Relaxed point defects in Ga4GeSb2Se (I-4)

Each is one defect in a periodic cell, named by the atoms that it adds and removes. Nearby atoms may have rearranged, and its site needn't be the most stable one. Unless it was free, the lattice is the bulk crystal's, which may come from another functional.

One Se vacancy (Ga24Ge6Sb12Se5, charge +2), relaxed in r2SCAN+rVV10:
47
Lattice="2.9696 -8.9087 -5.8707 2.9696 8.9087 -5.8707 8.9087 -2.9696 5.8707" pbc="T T T"
Se 5.953 -2.983 -8.808
Sb 8.903 -0.022 -8.81
Ga 4.402 -4.351 -7.315
Ga 7.467 -1.636 -7.273
Ga 4.158 1.384 -7.009
Sb 5.966 -5.9 -5.898
Ge 8.909 -2.967 -5.872
Ge 3.039 -2.944 -5.917
Sb 11.829 -0.058 -5.909
Sb 5.971 -0.027 -5.842
Ge 8.957 2.9 -5.834
Sb 5.901 5.967 -5.848
Ga 4.534 -7.707 -4.756
Ga 7.572 -4.403 -4.457
Ga 13.488 -4.451 -4.447
Ga 4.32 -1.529 -4.434
Ga 10.228 -1.534 -4.443
Ga 7.533 1.544 -4.438
Ga 4.356 4.385 -4.438
Sb 11.855 -3 -2.954
Se 8.908 -5.956 -2.942
Sb 5.978 -2.937 -2.942
Se 2.979 0.023 -2.944
Se 8.923 0.021 -2.928
Sb 5.967 2.983 -2.912
Se 8.898 5.935 -2.942
Ga 7.373 -7.297 -1.453
Ga 10.441 -10.512 -1.439
Ga 10.408 -4.597 -1.398
Ga 1.457 -1.336 -1.439
Ga 7.398 -1.321 -1.395
Ga 4.529 1.363 -1.399
Ga 10.421 1.379 -1.407
Ga 7.39 4.599 -1.375
Ga 4.758 -4.347 -1.132
Sb 8.901 -2.967 -0.018
Ge 5.935 -0.005 -0.006
Ge 11.837 0.066 0.033
Sb 8.903 2.97 0.002
Ge 11.797 5.885 -0.049
Ga 10.287 -7.149 1.107
Ga 7.293 -4.469 1.408
Ga 4.6 -1.44 1.401
Ga 10.493 -1.444 1.396
Ga 7.291 1.433 1.375
Sb 8.898 -5.922 2.934
Sb 8.892 0.002 2.909

One Se vacancy (Ga24Ge6Sb12Se5, charge -2), loosely relaxed in r2SCAN+rVV10:
47
Lattice="2.9696 -8.9087 -5.8707 2.9696 8.9087 -5.8707 8.9087 -2.9696 5.8707" pbc="T T T"
Se 5.959 -2.879 -8.784
Ga 4.457 -4.281 -7.303
Ga 4.971 2.195 -7.301
Ga 7.516 -1.468 -7.236
Sb 5.913 -5.97 -5.911
Ge 3.037 2.968 -5.894
Ge 8.894 -2.924 -5.839
Sb 5.888 0.045 -5.841
Ge 8.886 2.931 -5.844
Sb 5.919 5.931 -5.848
Ga 3.896 -7.069 -4.521
Ga 7.471 -4.386 -4.493
Ga 4.33 -1.612 -4.483
Ga 13.461 -4.29 -4.446
Ga 10.348 -1.559 -4.431
Ga 7.599 1.434 -4.426
Ga 4.277 4.457 -4.429
Sb 5.725 -8.691 -3.06
Se 8.938 -5.907 -2.978
Sb 5.951 2.967 -2.964
Se 8.856 5.906 -2.991
Se 2.97 -0.025 -2.945
Sb 5.738 -3.201 -2.846
Sb 12.092 -2.731 -2.792
Se 8.905 -0.076 -2.85
Ga 7.335 -7.287 -1.457
Ga 10.37 -10.575 -1.448
Ga 10.535 -4.524 -1.404
Ga 7.272 -1.505 -1.379
Ga 1.406 -1.419 -1.425
Ga 4.511 1.355 -1.427
Ga 10.491 1.388 -1.378
Ga 7.33 4.589 -1.386
Ga 4.07 -5.005 -1.335
Sb 8.892 -8.901 -0.066
Ge 11.845 -6.024 0.003
Sb 8.915 -3.006 0.022
Ge 5.926 -0.007 -0.01
Sb 8.928 3.021 0.002
Ga 10.907 -7.873 1.395
Ga 7.362 -4.629 1.397
Ga 4.481 -1.365 1.388
Ga 10.55 -1.418 1.375
Ga 7.326 1.436 1.369
Sb 9.11 -6.153 2.833
Sb 8.917 -0.006 2.927
Ge 8.909 -2.953 5.812

One Se vacancy (Ga24Ge6Sb12Se5, charge -1, atomic moments summing to 0.6 μB), loosely relaxed in r2SCAN+rVV10:
47
Lattice="2.9696 -8.9087 -5.8707 2.9696 8.9087 -5.8707 8.9087 -2.9696 5.8707" pbc="T T T"
Se 5.963 -2.91 -8.784
Ga 4.865 2.098 -7.379
Ga 4.448 -4.296 -7.292
Ga 7.515 -1.505 -7.232
Sb 5.913 -5.951 -5.877
Sb 5.903 0.051 -5.872
Ge 8.868 2.93 -5.886
Ge 3.024 2.991 -5.92
Sb 5.915 5.926 -5.89
Ge 2.958 -3.047 -5.841
Ge 8.902 -2.938 -5.829
Ga 3.996 -7.158 -4.459
Ga 7.485 -4.381 -4.47
Ga 4.338 -1.578 -4.485
Ga 13.469 -4.333 -4.437
Ga 10.334 -1.559 -4.423
Ga 7.578 1.467 -4.435
Ga 4.297 4.446 -4.447
Sb 5.785 -8.759 -3.031
Se 8.94 -5.918 -2.959
Se 8.858 5.916 -2.968
Sb 5.759 -3.157 -2.857
Se 8.904 -0.051 -2.88
Se 2.974 -0.005 -2.949
Sb 5.938 2.971 -2.947
Sb 12.064 -2.787 -2.802
Ga 10.396 -10.558 -1.436
Ga 7.355 -7.3 -1.442
Ga 4.081 -4.982 -1.432
Ga 10.504 -4.557 -1.376
Ga 7.287 -1.468 -1.394
Ga 1.412 -1.39 -1.43
Ga 4.5 1.358 -1.407
Ga 10.473 1.403 -1.401
Ga 7.335 4.586 -1.376
Sb 8.918 -8.909 -0.014
Sb 8.911 -2.989 0.005
Ge 5.932 0 -0.009
Sb 8.923 3.012 0.006
Ga 7.308 -4.574 1.362
Ga 4.516 -1.405 1.367
Ga 10.56 -1.42 1.355
Ga 7.331 1.43 1.379
Ga 10.858 -7.785 1.476
Sb 9.048 -6.077 2.833
Sb 8.934 -0.009 2.919
Ge 8.901 -2.957 5.848

One Se vacancy (Ga24Ge6Sb12Se5, charge -3, atomic moments summing to 0.6 μB), loosely relaxed in r2SCAN+rVV10:
47
Lattice="2.9696 -8.9087 -5.8707 2.9696 8.9087 -5.8707 8.9087 -2.9696 5.8707" pbc="T T T"
Se 5.956 -2.907 -8.806
Ga 4.906 2.14 -7.48
Ga 4.441 -4.275 -7.282
Ga 7.489 -1.482 -7.236
Ge 2.985 -8.872 -5.891
Sb 5.9 -5.969 -5.889
Sb 5.858 0.061 -5.877
Ge 3.058 2.919 -5.92
Ge 8.849 3.005 -5.885
Ge 8.896 -2.928 -5.85
Ga 7.477 -4.38 -4.492
Ga 4.357 -1.603 -4.475
Ga 7.593 1.463 -4.478
Ga 4.297 4.443 -4.48
Ga 3.87 -7.026 -4.44
Ga 13.453 -4.296 -4.444
Ga 10.345 -1.566 -4.433
Sb 5.717 -8.697 -3.033
Se 8.908 -5.923 -2.958
Sb 5.949 2.964 -2.972
Se 8.856 5.93 -2.97
Se 2.981 -0.024 -2.924
Se 8.921 -0.042 -2.881
Sb 5.805 -3.152 -2.839
Sb 12.033 -2.8 -2.775
Ga 4.066 -5.031 -1.559
Ga 10.372 -10.565 -1.418
Ga 7.312 -7.293 -1.409
Ga 10.5 -4.567 -1.387
Ga 7.31 -1.467 -1.396
Ga 1.425 -1.422 -1.376
Ga 4.516 1.367 -1.408
Ga 10.513 1.378 -1.376
Ga 7.332 4.588 -1.395
Sb 8.916 -8.886 -0.017
Sb 3.013 -3.014 -0.015
Sb 8.918 -2.999 0.037
Ge 5.937 -0.008 -0.001
Sb 8.929 3.012 -0.004
Ge 11.832 -6.031 0.057
Ga 7.351 -4.623 1.408
Ga 4.461 -1.354 1.391
Ga 10.556 -1.409 1.392
Ga 7.319 1.443 1.382
Ga 10.962 -7.908 1.492
Sb 9.129 -6.142 2.851
Sb 8.905 0.005 2.939

One Sb vacancy (Ga24Ge6Sb11Se6, charge +3), relaxed in r2SCAN+rVV10:
47
Lattice="2.9696 -8.9087 -5.8707 2.9696 8.9087 -5.8707 8.9087 -2.9696 5.8707" pbc="T T T"
Se 5.973 -2.987 -8.829
Ga 7.754 -1.841 -7.502
Ga 4.137 1.842 -7.527
Ga 4.446 -4.356 -7.304
Sb 5.925 -5.934 -5.864
Sb 5.924 5.943 -5.873
Ge 8.922 -2.98 -5.759
Ge 2.965 2.924 -5.754
Ga 4.282 -7.459 -4.518
Ga 13.529 -4.427 -4.529
Ga 10.316 -1.457 -4.501
Ga 4.386 4.387 -4.472
Ga 7.52 -4.444 -4.446
Ga 4.089 -1.789 -4.255
Ga 7.796 1.779 -4.232
Sb 5.928 -8.85 -2.986
Se 2.954 -5.911 -2.971
Sb 11.884 -3.022 -3.011
Se 8.912 -5.932 -2.943
Sb 5.988 -2.954 -2.904
Se 2.968 -0.013 -2.916
Se 8.944 -0.018 -2.902
Sb 5.902 2.949 -2.865
Se 8.884 5.928 -2.927
Ga 10.436 -10.517 -1.421
Ga 7.419 -7.319 -1.429
Ga 4.455 -4.551 -1.402
Ga 10.386 -4.525 -1.429
Ga 1.415 -1.366 -1.386
Ga 10.502 1.342 -1.381
Ga 7.391 4.582 -1.37
Ga 7.366 -1.32 -1.341
Ga 4.485 1.324 -1.326
Ge 11.89 -5.907 -0.158
Ge 5.941 -5.951 -0.118
Sb 8.953 -8.874 -0.033
Sb 8.854 -3.001 0.004
Sb 8.928 2.94 0.001
Ge 5.935 0.007 0.052
Ga 10.534 -7.294 1.36
Ga 7.244 -4.541 1.424
Ga 4.579 -1.471 1.402
Ga 10.459 -1.509 1.419
Ga 7.313 1.442 1.416
Sb 8.912 -5.937 2.929
Sb 8.916 -0.005 2.925
Ge 8.894 -2.959 5.832

One Sb vacancy (Ga24Ge6Sb11Se6, charge -3), loosely relaxed in r2SCAN+rVV10:
47
Lattice="2.9696 -8.9087 -5.8707 2.9696 8.9087 -5.8707 8.9087 -2.9696 5.8707" pbc="T T T"
Se 5.982 -3.03 -8.865
Sb 8.847 0.065 -8.69
Ga 4.416 -4.293 -7.369
Ga 7.148 -0.617 -6.609
Ga 4.767 0.551 -6.569
Sb 5.947 -5.921 -5.955
Ge 8.743 -2.699 -5.95
Ge 3.022 -2.953 -5.893
Ge 3.25 2.634 -5.932
Sb 5.904 5.915 -5.86
Ge 14.794 -2.954 -5.783
Ga 4.318 -1.161 -4.756
Ga 7.552 1.213 -4.81
Ga 7.501 -4.286 -4.583
Ga 4.351 -7.404 -4.453
Ga 4.302 4.29 -4.489
Ga 13.459 -4.5 -4.435
Ga 10.328 -1.59 -4.4
Sb 5.863 -2.767 -3.143
Sb 6.029 2.796 -3.111
Se 8.9 -5.887 -3.045
Se 3.008 -5.925 -2.926
Se 2.864 -0.021 -2.882
Se 8.99 -0.027 -2.883
Se 8.895 5.948 -2.927
Sb 11.987 -3.019 -2.811
Ga 4.527 -4.455 -1.543
Ga 4.507 1.353 -1.464
Ga 7.218 4.597 -1.472
Ga 7.395 -7.187 -1.439
Ga 10.434 -4.639 -1.437
Ga 7.353 -1.384 -1.431
Ga 10.647 1.173 -1.378
Ga 10.42 -10.486 -1.344
Ga 1.362 -1.346 -1.318
Ge 5.885 -5.869 -0.064
Sb 8.936 2.925 -0.096
Sb 8.896 -8.841 0.038
Sb 8.893 -3.009 -0.021
Ge 5.878 -0.034 -0.007
Ga 7.287 1.433 1.324
Ga 10.639 -7.379 1.407
Ga 7.282 -4.54 1.399
Ga 10.511 -1.438 1.38
Ga 4.482 -1.415 1.46
Sb 8.949 -5.968 2.935
Sb 8.869 -0.002 2.903

One Sb vacancy (Ga24Ge6Sb11Se6, charge +1), loosely relaxed in r2SCAN+rVV10:
47
Lattice="2.9696 -8.9087 -5.8707 2.9696 8.9087 -5.8707 8.9087 -2.9696 5.8707" pbc="T T T"
Se 6.043 -2.921 -8.745
Sb 8.88 0.047 -8.715
Ga 4.208 1.82 -7.475
Ga 4.514 -4.325 -7.363
Ga 7.597 -0.917 -6.534
Sb 5.963 -5.934 -5.882
Ge 14.842 -2.965 -5.868
Ge 8.868 -2.942 -5.922
Ge 8.868 2.899 -5.892
Ge 2.941 2.961 -5.779
Sb 5.917 5.936 -5.841
Ga 7.453 1.16 -4.835
Ga 4.355 -7.486 -4.477
Ga 13.59 -4.53 -4.497
Ga 7.565 -4.389 -4.486
Ga 10.332 -1.557 -4.504
Ga 4.317 4.418 -4.413
Ga 4.151 -1.766 -4.292
Sb 5.974 2.786 -3.118
Se 2.985 -5.905 -2.957
Se 8.973 -5.899 -2.977
Sb 11.964 -3.036 -3
Se 8.896 -0.076 -2.97
Sb 5.993 -2.97 -2.893
Se 2.984 -0.019 -2.926
Se 8.908 5.93 -2.93
Ga 7.424 -7.203 -1.469
Ga 10.433 1.315 -1.46
Ga 7.307 4.526 -1.524
Ga 10.444 -10.503 -1.38
Ga 4.492 -4.566 -1.354
Ga 10.436 -4.514 -1.429
Ga 1.424 -1.363 -1.37
Ga 4.552 1.372 -1.391
Ga 7.379 -1.329 -1.338
Ge 11.925 -5.932 -0.166
Sb 8.911 -8.853 -0.042
Sb 8.851 -3.035 0.008
Sb 8.895 2.963 -0.047
Ge 5.9 -0.011 0.056
Ga 10.539 -7.311 1.348
Ga 7.231 -4.584 1.429
Ga 10.466 -1.518 1.399
Ga 7.333 1.413 1.383
Ga 4.524 -1.445 1.472
Sb 8.928 -5.946 2.933
Sb 8.934 -0.011 2.933

One Sb vacancy (Ga24Ge6Sb11Se6, charge -1), relaxed in r2SCAN+rVV10:
47
Lattice="2.9696 -8.9087 -5.8707 2.9696 8.9087 -5.8707 8.9087 -2.9696 5.8707" pbc="T T T"
Se 5.948 -2.922 -8.887
Ga 4.477 -4.22 -7.301
Ga 7.045 -1.08 -7.159
Ga 4.85 1.115 -7.203
Sb 5.979 -5.845 -5.856
Ge 3.282 -2.659 -5.855
Ge 8.768 -2.729 -5.942
Ge 3.112 2.661 -5.92
Sb 5.885 5.881 -5.882
Ge 8.607 2.673 -5.843
Ga 6.912 0.986 -4.632
Ga 4.367 -7.411 -4.508
Ga 13.437 -4.437 -4.539
Ga 10.292 -1.419 -4.505
Ga 4.932 -1.063 -4.542
Ga 4.264 4.317 -4.502
Ga 7.602 -4.294 -4.448
Sb 5.915 -8.898 -2.952
Se 2.966 -5.962 -2.973
Sb 11.895 -2.943 -2.981
Sb 5.893 2.918 -2.984
Se 8.953 -5.893 -2.921
Sb 5.964 -2.964 -2.883
Se 8.853 -0.067 -2.907
Se 3.03 -0.015 -2.866
Sb 11.891 2.918 -2.91
Se 8.892 5.928 -2.938
Ga 7.257 4.636 -1.458
Ga 10.46 -10.461 -1.396
Ga 7.335 -7.277 -1.421
Ga 4.459 -4.639 -1.417
Ga 10.5 -4.511 -1.374
Ga 1.422 -1.345 -1.38
Ga 10.525 1.174 -1.416
Ga 7.409 -1.427 -1.299
Ga 4.489 1.397 -1.342
Sb 8.887 2.931 -0.093
Ge 11.867 -11.847 0.005
Sb 9.006 -8.749 -0.008
Ge 5.924 -0.014 0.026
Sb 8.823 -3.126 0.122
Ga 10.72 -7.155 1.365
Ga 7.107 -4.761 1.437
Ga 4.529 -1.479 1.387
Ga 7.307 1.432 1.404
Ga 10.532 -1.551 1.459
Sb 8.967 0.043 2.937

One Sb vacancy (Ga24Ge6Sb11Se6, charge +2, atomic moments summing to 0.4 μB), relaxed in r2SCAN+rVV10:
47
Lattice="2.9696 -8.9087 -5.8707 2.9696 8.9087 -5.8707 8.9087 -2.9696 5.8707" pbc="T T T"
Se 5.98 -2.95 -8.812
Ga 4.455 -4.328 -7.328
Ga 7.475 -1.546 -7.256
Ga 4.401 1.589 -7.313
Sb 5.931 -5.912 -5.872
Sb 5.915 5.924 -5.872
Ge 8.892 -2.932 -5.823
Ge 2.996 2.884 -5.804
Ga 4.311 -7.448 -4.503
Ga 7.547 -4.41 -4.466
Ga 13.512 -4.44 -4.514
Ga 10.314 -1.48 -4.495
Ga 4.34 4.386 -4.466
Ga 4.155 -1.732 -4.328
Ga 7.72 1.716 -4.333
Sb 5.917 -8.877 -2.969
Se 2.956 -5.938 -2.954
Se 8.924 -5.929 -2.963
Sb 11.907 -2.997 -2.988
Sb 5.989 -2.944 -2.92
Se 2.976 -0.016 -2.919
Se 8.928 -0.025 -2.924
Sb 5.891 2.94 -2.897
Se 8.893 5.923 -2.93
Ga 7.414 -7.316 -1.465
Ga 10.441 -10.514 -1.404
Ga 4.452 -4.551 -1.434
Ga 10.403 -4.527 -1.449
Ga 1.414 -1.365 -1.378
Ga 10.511 1.309 -1.409
Ga 7.364 4.586 -1.396
Ga 7.368 -1.327 -1.339
Ga 4.483 1.336 -1.331
Ge 11.884 -5.919 -0.151
Ge 5.946 -5.944 -0.137
Sb 8.939 -8.867 -0.03
Sb 8.866 -3.009 0.004
Sb 8.929 2.937 -0.032
Ge 5.919 -0.003 0.053
Ga 10.542 -7.314 1.374
Ga 7.248 -4.555 1.421
Ga 4.56 -1.482 1.412
Ga 10.474 -1.497 1.419
Ga 7.32 1.435 1.394
Sb 8.918 -5.943 2.929
Sb 8.916 -0.004 2.926
Ge 8.898 -2.957 5.856

One Sb vacancy (Ga24Ge6Sb11Se6, charge -2, atomic moments summing to 0.5 μB), loosely relaxed in r2SCAN+rVV10:
47
Lattice="2.9696 -8.9087 -5.8707 2.9696 8.9087 -5.8707 8.9087 -2.9696 5.8707" pbc="T T T"
Se 6.004 -3.007 -8.837
Se 5.96 2.971 -8.781
Sb 8.813 0.066 -8.699
Ga 4.43 -4.301 -7.378
Ga 7.262 -0.642 -6.507
Ga 4.664 0.58 -6.492
Sb 5.945 -5.923 -5.949
Ge 8.795 -2.748 -5.915
Ge 3.174 2.678 -5.906
Sb 5.902 5.915 -5.871
Ge 14.818 -2.953 -5.817
Ga 4.302 -1.275 -4.757
Ga 7.57 1.33 -4.808
Ga 7.509 -4.313 -4.572
Ga 4.331 -7.395 -4.459
Ga 13.513 -4.509 -4.457
Ga 4.295 4.31 -4.489
Ga 10.345 -1.577 -4.39
Sb 5.883 -2.777 -3.131
Sb 6.002 2.81 -3.091
Se 8.906 -5.893 -3.041
Se 2.906 -0.032 -2.924
Se 8.952 -0.016 -2.918
Sb 12.024 -3.032 -2.832
Ga 4.505 -4.457 -1.557
Ga 7.401 -7.21 -1.46
Ga 10.436 -4.62 -1.456
Ga 4.503 1.343 -1.451
Ga 7.256 4.596 -1.478
Ga 7.34 -1.366 -1.417
Ga 1.382 -1.35 -1.351
Ga 10.607 1.199 -1.411
Ga 10.415 -10.492 -1.346
Ge 11.899 -5.957 -0.061
Ge 5.924 -5.843 -0.112
Sb 8.939 2.928 -0.083
Sb 8.893 -8.846 0.031
Sb 8.894 -2.999 -0.036
Ge 5.866 -0.031 0.014
Ga 7.29 1.431 1.328
Ga 10.623 -7.391 1.413
Ga 7.288 -4.527 1.392
Ga 10.484 -1.446 1.404
Ga 4.465 -1.426 1.465
Sb 8.944 -5.963 2.919
Se 5.928 -2.96 2.93
Sb 8.858 -0.002 2.915

One Sb vacancy (Ga24Ge6Sb11Se6, charge -4, atomic moments summing to 0.6 μB), loosely relaxed in r2SCAN+rVV10:
47
Lattice="2.9696 -8.9087 -5.8707 2.9696 8.9087 -5.8707 8.9087 -2.9696 5.8707" pbc="T T T"
Se 5.972 -2.988 -8.821
Sb 8.804 0.001 -8.671
Ga 4.407 -4.298 -7.337
Ga 7.026 -0.97 -6.656
Ga 4.946 0.847 -6.525
Sb 5.958 -5.933 -5.935
Ge 3.065 -2.905 -5.868
Ge 8.879 -2.802 -5.92
Ge 3.165 2.707 -5.893
Ge 8.79 2.993 -5.943
Sb 5.901 5.926 -5.883
Ge 14.797 -2.959 -5.79
Sb 11.85 0.067 -5.811
Ga 7.259 1.187 -5.021
Ga 4.52 -1.11 -4.887
Ga 7.551 -4.319 -4.567
Ga 4.277 4.335 -4.466
Ga 4.349 -7.417 -4.439
Ga 13.447 -4.457 -4.396
Ga 10.347 -1.603 -4.334
Sb 5.898 -2.78 -3.158
Sb 6.019 2.834 -3.122
Se 3.002 -5.898 -2.95
Se 8.916 -5.914 -3.008
Se 2.905 -0.031 -2.918
Se 8.949 -0.012 -2.908
Sb 11.892 2.936 -2.937
Se 8.895 5.944 -2.935
Sb 12.055 -2.935 -2.73
Ga 4.545 -4.447 -1.564
Ga 4.508 1.364 -1.485
Ga 7.276 4.541 -1.46
Ga 7.354 -7.223 -1.43
Ga 10.477 -4.606 -1.422
Ga 7.379 -1.384 -1.443
Ga 1.372 -1.326 -1.354
Ga 10.584 1.169 -1.385
Ga 10.399 -10.487 -1.327
Sb 8.956 2.921 -0.059
Sb 8.883 -3.022 -0.005
Ge 5.886 -0.032 -0.028
Ga 7.282 1.425 1.333
Ga 10.638 -7.342 1.382
Ga 7.246 -4.576 1.375
Ga 4.472 -1.395 1.445
Ga 10.494 -1.444 1.413
Sb 8.855 -0.006 2.93

One Ge vacancy (Ga24Ge5Sb12Se6, charge -4), loosely relaxed in r2SCAN+rVV10:
47
Lattice="2.9696 -8.9087 -5.8707 2.9696 8.9087 -5.8707 8.9087 -2.9696 5.8707" pbc="T T T"
Se 5.951 -3.018 -8.792
Ga 7.517 -1.649 -7.356
Ga 4.362 1.64 -7.324
Ga 4.5 -4.39 -7.228
Sb 5.964 -0.004 -5.964
Ge 3.012 -2.985 -5.871
Ge 8.947 -2.961 -5.898
Sb 5.896 -6.071 -5.777
Ga 13.894 -3.966 -4.954
Ga 3.894 -7.897 -4.933
Ga 7.549 -4.433 -4.532
Ga 4.355 -1.48 -4.497
Ga 10.304 -1.482 -4.499
Ga 7.537 1.536 -4.518
Ga 4.337 4.397 -4.46
Sb 5.843 -8.889 -3.106
Sb 11.99 -2.98 -3.107
Se 2.92 -5.899 -2.953
Sb 5.94 -2.981 -2.957
Se 8.939 -5.951 -2.938
Se 3.02 -0.004 -2.939
Se 8.891 0.013 -2.933
Sb 5.96 2.948 -2.938
Se 8.921 5.917 -2.939
Ga 7.3 -7.342 -1.462
Ga 10.562 -4.55 -1.462
Ga 4.384 -4.538 -1.398
Ga 7.382 -1.393 -1.377
Ga 4.521 1.356 -1.386
Ga 7.426 4.532 -1.391
Ga 10.413 1.423 -1.344
Ga 1.056 -0.926 -0.998
Ga 10.73 -10.829 -0.923
Ge 5.908 -5.911 -0.062
Sb 2.839 -2.902 -0.062
Sb 8.937 -8.853 -0.033
Sb 8.961 -3.004 -0.005
Ge 5.938 -0.044 0.03
Ge 11.846 -0.009 0.013
Sb 8.972 3.03 0.137
Ga 7.273 -4.527 1.407
Ga 4.54 -1.534 1.399
Ga 7.366 1.362 1.438
Ga 10.441 -7.263 1.472
Ga 10.524 -1.432 1.467
Sb 8.9 -5.792 3.074
Sb 8.89 -0.109 3.098

One Ge vacancy (Ga24Ge5Sb12Se6, charge +2), relaxed in r2SCAN+rVV10:
47
Lattice="2.9696 -8.9087 -5.8707 2.9696 8.9087 -5.8707 8.9087 -2.9696 5.8707" pbc="T T T"
Se 5.93 -2.973 -8.797
Se 5.921 3.021 -8.764
Sb 8.968 -0.101 -8.71
Ga 4.325 -4.321 -7.302
Ga 7.426 -1.636 -7.187
Ga 4.461 1.627 -7.201
Sb 5.935 -5.927 -5.98
Ge 8.908 -3.023 -5.876
Sb 5.921 -0.012 -5.821
Ga 7.525 -4.421 -4.453
Ga 4.28 -1.539 -4.458
Ga 10.27 -1.538 -4.524
Ga 7.549 1.542 -4.485
Ga 4.329 4.451 -4.531
Ga 13.14 -4.666 -4.197
Ga 4.666 -7.187 -4.122
Se 8.939 0.012 -2.991
Sb 5.93 3.003 -2.995
Se 8.911 -5.954 -2.949
Sb 5.926 -2.942 -2.949
Sb 11.847 -2.873 -2.867
Se 2.9 0.017 -2.941
Ga 4.501 1.349 -1.476
Ga 10.492 1.344 -1.482
Ga 7.374 4.605 -1.467
Ga 10.396 -4.579 -1.382
Ga 4.478 -4.475 -1.368
Ga 7.405 -1.34 -1.45
Ga 1.07 -1.074 -1.44
Ga 7.487 -7.356 -1.346
Sb 9.12 -9.135 -0.053
Ge 5.952 0.017 -0.071
Sb 8.879 2.909 -0.113
Ge 5.932 -5.95 -0.03
Ge 11.858 -5.919 -0.021
Sb 8.892 -2.937 -0.014
Sb 2.798 -2.768 -0.047
Ge 11.887 0.026 -0.035
Ga 10.519 -7.398 1.337
Ga 4.6 -1.416 1.339
Ga 10.541 -1.411 1.348
Ga 7.268 -4.498 1.356
Ga 7.275 1.398 1.417
Sb 8.894 -5.928 2.858
Se 5.992 -2.974 2.924
Sb 8.925 -0.05 2.912
Ga 7.918 -2 4.496

One Ge vacancy (Ga24Ge5Sb12Se6, charge -2), loosely relaxed in r2SCAN+rVV10:
47
Lattice="2.9696 -8.9087 -5.8707 2.9696 8.9087 -5.8707 8.9087 -2.9696 5.8707" pbc="T T T"
Se 5.94 -2.951 -8.808
Ga 7.504 -1.634 -7.32
Ga 4.375 1.636 -7.306
Ga 4.495 -4.354 -7.235
Ge 2.993 -2.993 -5.862
Ge 8.936 -2.971 -5.885
Sb 5.938 -0.004 -5.925
Sb 5.891 -6.047 -5.775
Ga 3.967 -7.859 -4.808
Ga 13.815 -4.012 -4.792
Ga 7.54 -4.435 -4.521
Ga 4.318 -1.492 -4.487
Ga 10.288 -1.528 -4.463
Ga 7.511 1.54 -4.497
Ga 4.304 4.445 -4.478
Sb 5.881 -8.906 -3.048
Se 2.957 -5.953 -2.96
Sb 5.938 -2.952 -2.964
Sb 11.939 -2.989 -3.017
Se 8.916 -5.959 -2.916
Se 2.967 0.012 -2.921
Se 8.892 0.031 -2.94
Sb 5.941 3 -2.947
Sb 11.847 3.033 -2.871
Ga 7.362 -7.381 -1.454
Ga 10.51 -4.566 -1.411
Ga 4.416 -4.524 -1.443
Ga 7.388 -1.373 -1.395
Ga 4.501 1.39 -1.401
Ga 7.425 4.542 -1.385
Ga 10.391 1.419 -1.345
Ga 0.975 -0.931 -1.219
Sb 2.792 -2.817 -0.056
Sb 9.044 -9.029 -0.011
Ge 5.915 -5.936 -0.026
Sb 8.939 -2.978 0.006
Ge 5.947 -0.011 0.002
Ge 11.86 0.014 -0.009
Sb 8.961 3.027 0.156
Ga 10.5 -7.349 1.446
Ga 7.277 -4.517 1.391
Ga 4.568 -1.476 1.386
Ga 10.533 -1.407 1.431
Ga 7.325 1.391 1.436
Se 5.981 -2.996 2.945
Sb 8.92 -0.062 3.055
Ga 7.96 -2.027 4.738

One Ge vacancy (Ga24Ge5Sb12Se6, charge -3, atomic moments summing to 0.6 μB), relaxed in r2SCAN+rVV10:
47
Lattice="2.9696 -8.9087 -5.8707 2.9696 8.9087 -5.8707 8.9087 -2.9696 5.8707" pbc="T T T"
Se 5.949 -2.982 -8.798
Ga 7.507 -1.639 -7.333
Ga 4.366 1.641 -7.313
Ga 4.497 -4.369 -7.233
Ge 3.006 -2.984 -5.864
Ge 8.941 -2.967 -5.896
Sb 5.948 -0.001 -5.944
Sb 5.891 -6.059 -5.78
Ga 3.949 -7.899 -4.87
Ga 13.857 -3.978 -4.88
Ga 7.543 -4.433 -4.531
Ga 4.337 -1.482 -4.485
Ga 10.291 -1.505 -4.482
Ga 7.524 1.538 -4.51
Ga 4.315 4.42 -4.464
Sb 5.871 -8.905 -3.074
Sb 11.965 -2.979 -3.067
Se 2.94 -5.934 -2.96
Sb 5.942 -2.968 -2.96
Se 8.927 -5.952 -2.93
Se 2.986 0.001 -2.926
Se 8.889 0.02 -2.937
Sb 5.949 2.972 -2.945
Sb 11.857 3.075 -2.829
Ga 7.335 -7.357 -1.463
Ga 10.54 -4.558 -1.442
Ga 4.402 -4.536 -1.425
Ga 7.384 -1.384 -1.384
Ga 4.507 1.371 -1.399
Ga 7.426 4.536 -1.392
Ga 10.399 1.417 -1.345
Ga 0.993 -0.924 -1.083
Ga 10.833 -10.884 -1.032
Sb 2.824 -2.873 -0.054
Sb 8.982 -8.928 -0.014
Ge 5.915 -5.924 -0.044
Sb 8.953 -2.991 -0.002
Ge 5.943 -0.024 0.013
Ge 11.848 0.001 0.007
Sb 8.969 3.032 0.144
Ga 7.279 -4.521 1.398
Ga 4.56 -1.509 1.389
Ga 7.348 1.38 1.434
Ga 10.476 -7.303 1.464
Ga 10.525 -1.421 1.453
Se 5.964 -2.995 2.934
Sb 8.903 -0.079 3.074
